Relaxed structures from a DFT study of Al on N's site in a stack of amorphous HfO2 between TiN(001) electrodes

They can include metastable forms and reference structures, such as a clean host or a free molecule. Learned potentials proposed many of the starting structures, and made any amorphous part.

A periodic cell (AlHf53N64O106Ti65), relaxed in r2SCAN:
289
Lattice="10.79 0 0 0 10.79 0 -0.3902 -0.1193 27.2244" pbc="T T T"
Ti 5.71 5.716 0.028
N 1.159 6.935 0.037
N 0.33 0.306 0.063
Ti 2.409 0.717 0.053
N 4.488 1.157 0.059
Ti 6.544 1.667 0.069
N 8.632 1.986 0.071
Ti 10.698 2.311 0.095
Ti 8.165 4.063 0.063
Ti 1.623 4.912 0.061
N 7.78 6.142 0.057
Ti 9.857 6.548 0.095
Ti 3.249 7.332 0.057
Ti 7.328 8.141 0.069
Ti 0.756 9.03 0.102
Ti 4.88 9.877 0.08
Ti 9.083 10.77 0.118
N 2.415 0.735 2.132
Ti 4.489 1.154 2.136
N 6.556 1.577 2.143
N 10.714 2.391 2.139
Ti 2.008 2.803 2.097
N 4.068 3.231 2.095
Ti 6.135 3.636 2.108
N 8.213 4.062 2.141
Ti 10.303 4.474 2.09
N 1.585 4.878 2.122
Ti 3.64 5.304 2.093
N 5.722 5.718 2.105
Ti 7.793 6.137 2.14
N 9.873 6.545 2.149
Ti 1.164 6.941 2.147
N 3.244 7.369 2.119
Ti 5.328 7.795 2.134
N 7.384 8.213 2.132
Ti 9.453 8.615 2.086
Ti 2.837 9.442 2.065
N 4.896 9.869 2.145
Ti 6.953 10.303 2.066
Ti 0.336 0.332 2.162
Ti 8.632 1.989 2.153
N 0.753 9.033 2.156
N 9.047 10.707 2.154
N 4.489 1.158 4.25
Ti 10.719 2.4 4.238
N 2 2.813 4.222
Ti 4.065 3.24 4.241
N 6.146 3.648 4.243
N 10.305 4.476 4.226
Ti 1.593 4.885 4.223
N 3.658 5.307 4.239
N 7.812 6.141 4.247
N 1.173 6.966 4.239
Ti 3.244 7.388 4.233
N 5.321 7.801 4.227
Ti 7.403 8.231 4.247
N 2.833 9.455 4.245
N 6.981 10.288 4.247
N 0.342 0.322 4.269
Ti 2.419 0.729 4.258
Ti 6.567 1.554 4.273
N 8.641 1.985 4.263
Ti 8.233 4.063 4.261
Ti 5.723 5.729 4.251
Ti 9.886 6.558 4.261
N 9.475 8.629 4.253
Ti 0.757 9.047 4.251
Ti 4.907 9.868 4.252
Ti 9.052 10.693 4.278
Ti 1.998 2.804 6.333
N 4.08 3.239 6.332
Ti 6.157 3.657 6.29
N 8.238 4.058 6.343
Ti 10.317 4.489 6.337
N 5.74 5.733 6.33
N 9.902 6.553 6.347
Ti 1.18 6.99 6.324
N 3.256 7.385 6.346
Ti 5.327 7.803 6.316
N 7.414 8.218 6.343
Ti 0.346 0.319 6.373
N 2.417 0.751 6.353
Ti 4.492 1.183 6.374
N 6.57 1.574 6.359
Ti 8.636 1.989 6.377
N -0.073 2.401 6.368
N 1.595 4.896 6.367
Ti 3.673 5.304 6.394
Ti 7.815 6.126 6.374
Ti 9.517 8.627 6.398
N 0.765 9.047 6.354
Ti 2.818 9.465 6.419
N 4.912 9.88 6.353
Ti 6.997 10.292 6.41
N 9.064 10.702 6.386
Ti 2.41 0.799 8.408
Ti 6.567 1.438 8.381
Ti 3.948 3.255 8.354
Ti 8.395 4.036 8.354
Ti 5.71 5.875 8.352
Ti 9.968 6.529 8.403
N 1.196 6.979 8.446
Ti 3.273 7.315 8.383
N 5.34 7.82 8.45
Ti 7.416 8.254 8.395
Ti 0.763 9.022 8.414
Ti 4.956 9.857 8.408
Ti -0.04 2.441 8.47
N 1.986 2.832 8.487
N 10.332 4.481 8.468
Ti 1.551 4.899 8.483
N 7.831 6.118 8.489
N 2.864 9.426 8.542
Ti 9.06 10.729 8.455
N 0.361 0.345 8.575
N 4.471 1.201 8.559
N 8.601 1.986 8.579
N 3.68 5.296 8.61
N 9.533 8.636 8.606
N 6.997 10.267 8.65
Al 6.142 3.622 10.047
O 6.452 1.786 10.534
O 10.455 2.312 10.508
O 7.953 3.954 10.494
O 5.799 5.392 10.467
O 7.651 8.149 10.509
O 0.834 9.238 10.533
O 2.489 0.619 10.574
O 1.689 5.093 10.614
Hf 7.776 6.073 10.592
O 9.83 6.489 10.575
O 4.848 10.159 10.592
O 9.05 -0.045 10.658
Hf 2.949 9.243 10.66
Hf 4.331 1.594 10.846
Hf 3.698 5.183 10.924
O 3.537 7.348 10.911
Hf 8.514 2.024 11.129
Hf 9.753 8.595 11.149
Hf 0.479 0.597 11.162
Hf 6.773 9.86 11.268
O 4.023 3.366 11.96
Hf 0.443 5.656 12.085
O 7.629 6.237 12.64
O 5.818 8.621 12.58
O 8.402 9.12 12.633
O 7.227 0.474 12.71
O 1.443 1.493 12.714
O 10.395 7.471 12.733
O -0.039 10.046 12.736
O 4.529 0.959 12.845
O 9.629 1.719 12.814
O 2.682 9.331 12.783
O 6.719 3.394 12.931
O 9.863 4.4 12.932
O 4.326 5.724 12.965
O 1.893 6.799 13.141
O 1.622 4.374 13.296
Hf 4.083 7.698 13.353
Hf 2.837 0.454 13.83
Hf 4.886 3.853 13.81
Hf 7.945 4.628 13.838
Hf 9.081 0.009 13.892
Hf 7.386 7.842 13.879
Hf 0.429 2.827 13.973
Hf 0.863 8.443 14.065
Hf 6.042 0.585 14.511
O 5.639 7.395 14.772
O 4.408 10.08 14.788
Hf 2.031 5.623 14.91
O 7.452 9.615 14.934
O 7.87 1.364 15.028
O 2.237 2.04 14.961
O 6.24 4.818 15.038
O 4.99 2.208 15.112
O 2.939 7.706 15.106
O 10.031 9.399 15.177
O 1.789 10.029 15.214
O 10.484 1.309 15.285
O 8.234 6.52 15.302
O 8.949 3.902 15.4
O 3.574 4.427 15.417
O 0.358 6.85 15.445
O 0.649 4.32 15.599
Hf 9.912 5.427 16.425
Hf 3.442 2.597 16.522
Hf 6.17 6.292 16.472
Hf 3.644 9.291 16.478
Hf 8.904 2.248 16.586
Hf 0.322 10.494 16.622
O 6.149 -0.033 16.696
Hf 7.811 9.639 16.993
O 3.305 0.617 17.101
O 4.683 7.679 17.176
O 9.212 0.341 17.258
O 7.301 2.419 17.658
O 10.108 3.573 17.703
O 7.595 5.27 17.713
O 1.899 9.248 17.738
O 4.965 5.212 17.797
O 1.938 6.366 17.839
O 7.142 7.84 17.813
O 0.932 1.031 18.048
O 4.871 2.545 17.981
O 2.307 3.524 17.97
O 10.089 9.086 17.971
O 10.003 6.434 18.252
O 4.437 9.815 18.486
Hf 5.832 0.841 18.601
Hf 6.314 3.854 18.682
Hf 0.76 7.732 18.673
Hf 3.178 5.2 18.861
O 7.48 10.428 18.868
Hf 2.622 0.084 19.019
Hf 0.613 2.824 19.092
Hf 5.261 8.036 19.121
Hf 8.271 6.46 19.409
Hf 9.463 10.334 19.587
O 9.664 1.547 19.719
O 6.738 2.099 20.041
O 3.728 6.994 19.999
O 6.345 6.598 20.101
O 0.639 9.968 20.102
O 4.363 0.983 20.154
O 4.643 4.202 20.221
O 7.583 4.506 20.225
O 8.588 8.444 20.171
O 1.883 1.59 20.387
O 2.014 4.326 20.387
O 1.07 7.074 20.535
O 10.298 3.756 20.555
O 5.903 9.282 20.63
Hf 8.466 2.752 20.82
O 3.007 9.613 20.754
O 9.323 6.194 21.196
Hf 3.385 2.833 21.451
Hf 0.421 5.287 21.532
Hf 5.683 5.34 21.673
Hf 1.462 -0.057 21.817
Hf 2.734 7.6 21.819
Hf 7.612 9.039 21.847
Hf 4.67 10.42 21.795
O 9.027 10.595 21.769
O 3.247 0.941 22.527
O 8.368 2.345 22.738
O 4.926 3.486 22.683
O 4.143 6.162 22.698
O 6.622 7.229 22.658
O 4.22 8.671 22.809
O 2.178 3.521 22.935
O 1.688 6.18 22.876
O 1.667 9.101 22.937
O 6.4 10.365 22.946
O 0.513 1.183 23.038
O 7.038 4.763 23.007
O 10.036 4.767 23.128
Hf 8.511 6.17 23.064
O 8.969 8.179 23.095
Hf 9.408 0.997 23.579
Hf 2.944 5.227 24.332
Hf 5.165 7.55 24.308
Hf 1.707 2.374 24.648
Hf 5.922 3.591 24.583
O 8.56 10.511 24.935
O 10.339 2.296 25.048
O 5.127 5.55 25.004
O 3.077 7.252 25.004
Hf 2.329 9.278 24.968
O 6.117 1.616 25.07
O 3.604 3.298 25.091
Hf 9.837 4.314 25.12
O 9.251 6.384 25.052
O 6.938 8.279 25.12
Hf 9.21 8.466 25.108
O 4.543 9.541 25.141
Hf 6.391 10.444 25.063
O 2.13 0.504 25.166
O 7.849 3.895 25.237
O 1.185 4.539 25.161
O 0.34 8.926 25.225
N 1.611 2.637 27.08
N 5.732 3.559 27.081
N 2.435 9.299 27.137
Ti 3.679 3.093 27.208
N 9.901 4.336 27.22
N 3.248 5.182 27.177
N 4.925 7.656 27.205
N 9.048 8.519 27.215
N 6.575 10.214 27.178

A periodic cell (AlHf53N64O106Ti65), relaxed in r2SCAN:
289
Lattice="10.79 0 0 0 10.79 0 -0.3902 -0.1193 27.2244" pbc="T T T"
N 4.477 1.161 0.045
Ti 5.698 5.728 0.024
N 7.77 6.147 0.047
N 1.144 6.943 0.025
N 0.317 0.313 0.053
Ti 2.398 0.722 0.055
Ti 6.53 1.672 0.067
N 8.621 1.99 0.063
Ti 10.685 2.313 0.09
Ti 8.161 4.067 0.061
Ti 1.613 4.927 0.054
Ti 9.845 6.552 0.086
Ti 3.237 7.337 0.052
Ti 7.318 8.146 0.067
Ti 0.741 9.036 0.099
Ti 4.873 9.883 0.073
Ti 9.069 10.778 0.115
N 2.398 0.739 2.128
Ti 4.471 1.161 2.12
N 6.538 1.579 2.135
Ti 8.614 1.992 2.147
N 10.696 2.395 2.13
Ti 1.992 2.805 2.085
N 4.051 3.234 2.09
Ti 6.119 3.639 2.096
N 8.197 4.066 2.132
Ti 10.287 4.48 2.078
N 1.569 4.882 2.111
Ti 3.624 5.305 2.075
N 5.705 5.721 2.094
Ti 7.774 6.142 2.13
N 9.856 6.549 2.141
Ti 1.147 6.947 2.137
N 3.227 7.374 2.107
Ti 5.313 7.799 2.119
N 7.367 8.216 2.127
Ti 9.437 8.617 2.078
Ti 2.818 9.451 2.053
N 4.877 9.874 2.139
Ti 6.936 10.303 2.059
Ti 0.321 0.334 2.153
N 0.736 9.038 2.151
N 9.029 10.71 2.151
Ti 2.394 0.732 4.239
N 4.463 1.16 4.247
N 8.617 1.983 4.248
Ti 10.695 2.399 4.228
N 1.974 2.812 4.216
Ti 4.037 3.238 4.226
N 6.123 3.647 4.231
Ti 8.211 4.064 4.245
N 10.283 4.477 4.214
Ti 1.569 4.885 4.207
N 3.634 5.306 4.226
Ti 5.698 5.729 4.23
N 7.79 6.141 4.237
Ti 9.864 6.558 4.249
N 1.149 6.968 4.222
Ti 3.223 7.391 4.21
N 5.3 7.803 4.212
Ti 7.379 8.229 4.238
N 9.451 8.63 4.246
Ti 0.732 9.052 4.237
N 2.808 9.459 4.235
Ti 4.884 9.87 4.241
N 6.956 10.287 4.243
N 0.316 0.324 4.265
Ti 6.542 1.554 4.261
Ti 9.027 10.693 4.269
N 2.379 0.757 6.34
N 6.538 1.574 6.344
Ti 1.971 2.804 6.339
N 4.045 3.234 6.323
Ti 6.123 3.651 6.276
N 8.209 4.051 6.319
Ti 10.288 4.479 6.325
N 1.563 4.893 6.346
N 5.719 5.727 6.305
N 9.872 6.547 6.333
Ti 1.138 6.99 6.299
N 3.228 7.386 6.3
Ti 5.314 7.798 6.301
N 7.39 8.217 6.335
N 0.73 9.049 6.338
N 4.885 9.876 6.341
Ti 0.308 0.323 6.374
Ti 4.456 1.184 6.393
Ti 8.604 1.983 6.354
N 10.686 2.398 6.369
Ti 3.651 5.288 6.389
Ti 7.796 6.12 6.357
Ti 9.483 8.626 6.393
Ti 2.783 9.476 6.412
Ti 6.967 10.297 6.408
N 9.03 10.701 6.385
Ti 8.362 4.026 8.329
Ti 5.702 5.874 8.332
Ti 3.234 7.357 8.274
Ti 2.332 0.778 8.4
Ti 6.561 1.446 8.376
Ti 3.894 3.259 8.357
Ti 1.507 4.902 8.442
Ti 9.948 6.525 8.385
N 1.17 6.986 8.425
Ti 7.395 8.233 8.386
Ti 0.715 9.013 8.394
Ti 4.935 9.828 8.382
N 4.435 1.176 8.534
N 8.573 1.977 8.509
Ti -0.103 2.434 8.483
N 1.935 2.83 8.487
N 10.296 4.474 8.456
N 3.64 5.335 8.539
N 7.817 6.109 8.481
N 5.307 7.814 8.45
N 2.824 9.431 8.535
Ti 9.015 10.724 8.458
N 0.304 0.339 8.605
N 9.498 8.62 8.611
N 6.959 10.25 8.672
Al 6.135 3.624 10.136
O 7.946 3.946 10.423
O 5.824 5.431 10.428
O 6.431 1.765 10.511
O 7.651 8.092 10.507
O 0.768 9.212 10.534
O 2.399 0.562 10.635
O 10.35 2.304 10.562
O 4.332 3.396 10.602
O 1.676 5.155 10.623
Hf 7.816 6.03 10.589
O 9.856 6.446 10.634
Hf 2.832 9.235 10.635
Hf 4.313 1.352 10.663
Hf 3.673 5.406 10.69
O 4.808 10.108 10.699
O 8.945 10.709 10.76
O 3.507 7.392 11.146
Hf 0.319 0.577 11.184
Hf 9.756 8.493 11.169
Hf 8.395 2.096 11.316
Hf 6.764 9.768 11.281
Hf 0.552 5.561 12.222
O 5.741 8.433 12.524
O 8.346 8.975 12.646
O 4.12 1.671 12.74
O 7.219 3.056 12.732
O 7.647 6.104 12.662
O 6.997 0.304 12.845
O 1.281 1.361 12.791
O 4.221 5.415 12.794
O 10.524 7.406 12.776
O 2.632 9.255 12.827
O -0.112 9.917 12.766
O 9.6 1.565 12.899
O 9.996 4.306 12.973
O 1.885 3.988 13.07
Hf 3.981 7.476 13.295
O 1.896 6.592 13.538
Hf 2.791 0.433 13.744
Hf 3.795 3.608 13.706
Hf 7.228 7.736 13.836
Hf 8.975 10.618 13.814
Hf 7.786 4.478 13.88
Hf 0.395 2.833 13.987
Hf 0.854 8.463 14.136
Hf 6.108 0.728 14.745
O 5.49 7.191 14.694
O 4.441 10.28 14.691
O 2.446 2.186 14.841
O 7.391 9.424 14.979
O 8.041 1.174 15.149
O 5.008 2.337 15.121
O 6.247 4.711 15.083
O 2.949 7.891 15.184
O 1.757 10.151 15.174
O 8.19 6.532 15.348
O 9.966 9.547 15.282
O 8.962 3.853 15.382
O 0.593 4.618 15.437
O -0.078 1.529 15.513
O 3.446 4.522 15.491
Hf 2.051 5.984 15.638
O 0.3 7.149 15.78
Hf 9.76 5.491 16.422
Hf 6.202 6.201 16.415
Hf 3.787 9.418 16.451
Hf 3.538 2.607 16.613
O 6.176 -0.051 16.705
Hf 9.035 2.274 16.659
Hf 0.412 10.604 16.662
Hf 7.995 9.611 16.94
O 3.306 0.658 17.071
O 4.79 7.749 17.125
O 9.328 0.389 17.381
O 7.355 2.406 17.661
O 10.196 3.632 17.701
O 7.685 5.258 17.689
O 2.1 6.367 17.695
O 1.988 9.283 17.705
O 5.018 5.189 17.807
O 7.254 7.858 17.82
O 4.941 2.516 18.03
O 2.369 3.592 17.985
O 10.132 9.088 17.984
O 1.029 1.083 18.115
O 10.066 6.405 18.275
O 4.495 9.865 18.479
Hf 0.804 7.749 18.554
Hf 5.941 0.82 18.665
Hf 6.402 3.847 18.692
O 7.557 10.4 18.826
Hf 3.292 5.218 18.968
Hf 2.683 0.096 19.061
Hf 0.689 2.869 19.128
Hf 5.381 8.08 19.068
Hf 8.327 6.504 19.418
Hf 9.514 10.369 19.606
O 9.734 1.59 19.753
O 3.801 7.037 19.938
O 6.823 2.108 20.064
O 6.387 6.603 20.075
O 0.701 10.022 20.097
O 4.433 0.991 20.174
O 4.701 4.213 20.226
O 7.652 4.524 20.218
O 8.633 8.468 20.183
O 1.952 1.625 20.415
O 2.068 4.352 20.406
O 1.156 7.077 20.406
O 10.355 3.794 20.566
O 5.959 9.333 20.601
O 3.053 9.634 20.751
Hf 8.539 2.787 20.861
O 9.377 6.243 21.194
Hf 3.428 2.847 21.511
Hf 0.447 5.34 21.527
Hf 5.736 5.373 21.695
Hf 1.504 -0.025 21.838
Hf 2.779 7.636 21.788
Hf 4.719 10.432 21.808
O 9.055 10.621 21.759
Hf 7.652 9.063 21.854
O 3.295 0.954 22.541
O 6.652 7.233 22.633
O 4.968 3.507 22.697
O 4.155 6.167 22.667
O 8.407 2.359 22.767
O 1.707 6.235 22.843
O 4.283 8.663 22.765
O 1.716 9.113 22.92
O 6.438 10.382 22.944
O 0.532 1.201 23.039
O 2.203 3.546 22.95
O 7.091 4.775 23
O 10.067 4.796 23.116
Hf 8.543 6.195 23.069
O 8.996 8.204 23.096
Hf 9.436 1.006 23.609
Hf 2.95 5.245 24.333
Hf 5.165 7.564 24.315
Hf 5.931 3.596 24.619
Hf 1.72 2.396 24.693
O 8.559 10.52 24.942
O 5.125 5.565 24.985
O 9.246 6.393 25.049
O 3.082 7.268 24.982
Hf 2.318 9.287 24.991
O 6.11 1.619 25.061
O 10.34 2.307 25.051
O 3.608 3.314 25.09
Hf 9.837 4.327 25.119
O 1.185 4.571 25.15
O 6.937 8.287 25.106
Hf 9.202 8.478 25.122
O 4.537 9.55 25.115
Hf 6.391 10.451 25.071
O 2.124 0.512 25.157
O 7.854 3.896 25.234
O 0.331 8.941 25.208
N 1.603 2.646 27.055
N 5.725 3.567 27.06
N 2.425 9.304 27.137
Ti 3.672 3.104 27.212
N 9.894 4.34 27.212
N 3.239 5.191 27.155
N 4.914 7.664 27.185
N 9.034 8.527 27.218
N 6.564 10.219 27.175

A periodic cell (AlHf53N64O106Ti65), relaxed in r2SCAN:
289
Lattice="10.79 0 0 0 10.79 0 -0.3902 -0.1193 27.2244" pbc="T T T"
N 10.295 4.452 -0.001
Ti 5.711 5.714 0.034
N 1.161 6.931 0.038
N 0.333 0.303 0.061
Ti 2.412 0.715 0.055
N 4.492 1.152 0.056
Ti 6.549 1.665 0.073
N 8.635 1.982 0.067
Ti 10.699 2.304 0.096
Ti 8.168 4.059 0.07
Ti 1.627 4.908 0.063
N 7.784 6.14 0.056
Ti 9.86 6.548 0.096
Ti 3.251 7.327 0.061
Ti 7.331 8.136 0.073
Ti 0.756 9.028 0.103
Ti 4.883 9.873 0.084
Ti 9.086 10.764 0.12
N 2.419 0.731 2.13
Ti 4.496 1.15 2.131
N 6.56 1.574 2.149
Ti 8.636 1.985 2.145
N 10.715 2.387 2.138
Ti 2.01 2.798 2.099
N 4.072 3.226 2.094
Ti 6.142 3.631 2.114
N 8.216 4.059 2.146
Ti 10.306 4.47 2.094
N 1.589 4.874 2.121
Ti 3.645 5.299 2.088
N 5.726 5.714 2.108
Ti 7.795 6.133 2.137
N 9.876 6.542 2.149
Ti 1.167 6.937 2.149
N 3.247 7.364 2.118
Ti 5.332 7.793 2.141
N 7.387 8.21 2.134
Ti 9.457 8.612 2.085
Ti 2.839 9.438 2.067
N 4.9 9.866 2.147
Ti 6.957 10.301 2.072
Ti 0.337 0.329 2.162
N 0.756 9.029 2.156
N 9.05 10.704 2.158
Ti 10.717 2.397 4.238
N 2.005 2.809 4.212
Ti 4.073 3.234 4.233
N 6.15 3.643 4.243
N 10.307 4.473 4.225
Ti 1.599 4.883 4.22
N 3.664 5.303 4.244
Ti 5.73 5.723 4.246
N 1.177 6.963 4.237
Ti 3.252 7.381 4.225
N 5.326 7.797 4.233
Ti 0.76 9.041 4.248
N 2.838 9.448 4.245
N 0.346 0.318 4.264
Ti 2.426 0.724 4.253
N 4.494 1.155 4.253
Ti 6.573 1.555 4.279
N 8.641 1.983 4.274
Ti 8.235 4.056 4.255
N 7.813 6.135 4.251
Ti 9.884 6.552 4.26
Ti 7.405 8.227 4.251
N 9.477 8.626 4.252
Ti 4.914 9.865 4.251
N 6.984 10.286 4.253
Ti 9.052 10.692 4.281
N 2.423 0.743 6.34
Ti 1.998 2.798 6.309
N 4.079 3.234 6.327
Ti 6.16 3.652 6.303
N 8.241 4.061 6.348
Ti 10.316 4.49 6.332
N 5.744 5.724 6.34
N 9.905 6.551 6.343
Ti 1.189 6.987 6.318
N 3.264 7.379 6.347
Ti 5.332 7.786 6.321
N 7.415 8.215 6.344
N 0.77 9.041 6.347
Ti 0.347 0.31 6.363
Ti 4.51 1.187 6.396
N 6.576 1.57 6.377
Ti 8.634 1.992 6.42
N -0.071 2.398 6.351
N 1.596 4.894 6.357
Ti 3.684 5.305 6.413
Ti 7.808 6.122 6.393
Ti 9.519 8.624 6.395
Ti 2.824 9.459 6.413
N 4.921 9.873 6.358
Ti 7.003 10.288 6.416
N 9.065 10.699 6.38
Ti 3.924 3.241 8.342
Ti 2.401 0.786 8.386
Ti 6.543 1.499 8.425
Ti -0.003 2.442 8.428
N 1.989 2.828 8.45
Ti 8.383 4.058 8.38
Ti 5.718 5.821 8.39
Ti 9.977 6.537 8.396
N 1.204 6.974 8.442
Ti 3.284 7.307 8.4
N 5.351 7.795 8.448
Ti 7.41 8.249 8.393
Ti 0.773 9.017 8.402
Ti 4.969 9.852 8.408
Ti 9.069 10.697 8.444
N 0.366 0.334 8.547
N 10.323 4.48 8.455
Ti 1.544 4.901 8.459
N 7.83 6.114 8.485
N 2.872 9.425 8.528
N 4.476 1.197 8.558
N 8.613 1.996 8.633
N 3.687 5.265 8.619
N 9.535 8.633 8.598
N 6.994 10.297 8.657
O 10.625 2.338 10.463
O 7.659 8.182 10.509
O 0.834 9.231 10.536
O 2.481 0.592 10.566
O 6.467 1.816 10.631
O 7.999 3.997 10.576
O 1.665 5.09 10.613
O 5.82 5.398 10.559
Hf 7.783 6.114 10.564
O 9.848 6.499 10.568
Hf 2.935 9.245 10.638
O 4.853 10.146 10.597
O 9.096 10.718 10.645
Hf 4.345 1.515 10.758
Hf 8.669 2.047 10.824
Hf 3.67 5.269 10.837
O 3.514 7.342 10.814
Al 6.194 3.652 11.037
Hf 9.752 8.597 11.141
Hf 0.496 0.577 11.189
Hf 6.778 9.882 11.298
O 4.427 3.44 11.765
Hf 0.438 5.67 12.081
O 7.687 6.288 12.639
O 5.816 8.59 12.573
O 8.408 9.149 12.634
O 1.472 1.501 12.706
O 9.652 1.683 12.688
O 10.366 7.473 12.74
O 7.129 0.403 12.815
O 4.465 1.03 12.846
O 6.688 3.597 12.81
O 2.701 9.322 12.777
O -0.019 10.038 12.761
O 9.898 4.41 12.984
O 4.248 5.739 12.999
O 1.864 6.818 13.131
O 1.68 4.355 13.267
Hf 4.081 7.724 13.391
Hf 2.836 0.452 13.827
Hf 9.062 0.06 13.86
Hf 0.442 2.827 13.94
Hf 4.84 3.919 13.87
Hf 7.989 4.715 13.856
Hf 7.381 7.877 13.879
Hf 0.827 8.456 14.064
Hf 6.034 0.584 14.576
O 5.639 7.387 14.783
O 4.406 10.059 14.793
Hf 2.027 5.632 14.883
O 7.868 1.43 14.998
O 2.249 2.05 14.956
O 6.236 4.798 15.029
O 7.456 9.617 14.966
O 4.995 2.247 15.114
O 2.935 7.694 15.122
O 10.481 1.334 15.242
O 10.011 9.42 15.179
O 1.78 10.017 15.22
O 8.22 6.506 15.282
O 8.938 3.945 15.424
O 3.564 4.451 15.447
O 0.355 6.85 15.443
O 0.659 4.32 15.571
Hf 9.946 5.421 16.446
Hf 3.436 2.586 16.536
Hf 6.162 6.299 16.491
Hf 3.615 9.279 16.484
Hf 8.897 2.272 16.579
Hf 0.314 10.514 16.614
O 6.191 -0.002 16.711
Hf 7.857 9.631 17.005
O 3.287 0.61 17.084
O 9.213 0.374 17.218
O 4.667 7.669 17.187
O 7.315 2.436 17.678
O 10.127 3.589 17.698
O 7.575 5.274 17.725
O 1.883 9.251 17.746
O 4.952 5.2 17.791
O 7.13 7.84 17.81
O 1.903 6.373 17.865
O 0.932 1.04 18.049
O 4.878 2.524 17.982
O 2.311 3.525 17.976
O 10.06 9.111 17.973
O 9.984 6.456 18.258
O 4.44 9.823 18.469
Hf 5.854 0.835 18.621
Hf 6.299 3.855 18.692
Hf 0.736 7.755 18.697
Hf 3.165 5.212 18.866
O 7.511 10.433 18.872
Hf 2.624 0.089 19.021
Hf 0.617 2.827 19.102
Hf 5.252 8.044 19.128
Hf 8.26 6.457 19.422
Hf 9.46 10.339 19.631
O 9.666 1.552 19.728
O 3.719 6.999 19.999
O 6.738 2.096 20.057
O 6.33 6.602 20.102
O 0.642 9.956 20.102
O 4.362 0.981 20.154
O 4.634 4.204 20.221
O 7.565 4.509 20.238
O 8.582 8.436 20.179
O 1.881 1.587 20.389
O 2.005 4.327 20.387
O 1.061 7.08 20.549
O 10.29 3.766 20.55
O 5.909 9.3 20.618
O 3.012 9.613 20.749
Hf 8.465 2.759 20.828
O 9.316 6.189 21.203
Hf 3.385 2.834 21.457
Hf 0.417 5.289 21.54
Hf 5.683 5.334 21.679
Hf 1.469 -0.061 21.823
Hf 2.733 7.597 21.828
Hf 4.673 10.419 21.8
O 9.029 10.584 21.772
Hf 7.606 9.028 21.859
O 3.248 0.938 22.527
O 8.371 2.337 22.74
O 4.928 3.481 22.682
O 4.141 6.157 22.701
O 6.622 7.221 22.657
O 4.231 8.666 22.8
O 2.178 3.517 22.937
O 1.688 6.176 22.882
O 1.677 9.099 22.939
O 6.402 10.359 22.948
O 0.514 1.175 23.039
O 7.038 4.755 23.011
O 10.034 4.761 23.13
Hf 8.509 6.164 23.076
O 8.969 8.172 23.098
Hf 9.414 1 23.595
Hf 2.946 5.226 24.343
Hf 5.163 7.548 24.315
Hf 5.925 3.587 24.592
Hf 1.713 2.374 24.657
O 8.561 10.506 24.935
O 10.34 2.292 25.049
O 5.13 5.548 25.004
O 3.08 7.252 25.003
Hf 2.329 9.276 24.981
O 6.121 1.612 25.07
O 3.608 3.295 25.09
Hf 9.838 4.313 25.127
O 9.255 6.38 25.055
O 6.939 8.275 25.119
Hf 9.212 8.463 25.113
O 4.544 9.537 25.138
Hf 6.393 10.44 25.069
O 2.133 0.501 25.166
O 7.852 3.892 25.238
O 1.186 4.537 25.162
O 0.342 8.925 25.224
N 1.615 2.633 27.076
N 5.736 3.556 27.078
N 2.438 9.296 27.141
Ti 3.685 3.091 27.213
N 3.251 5.179 27.168
N 4.928 7.652 27.205
N 9.049 8.516 27.217
N 6.578 10.21 27.181
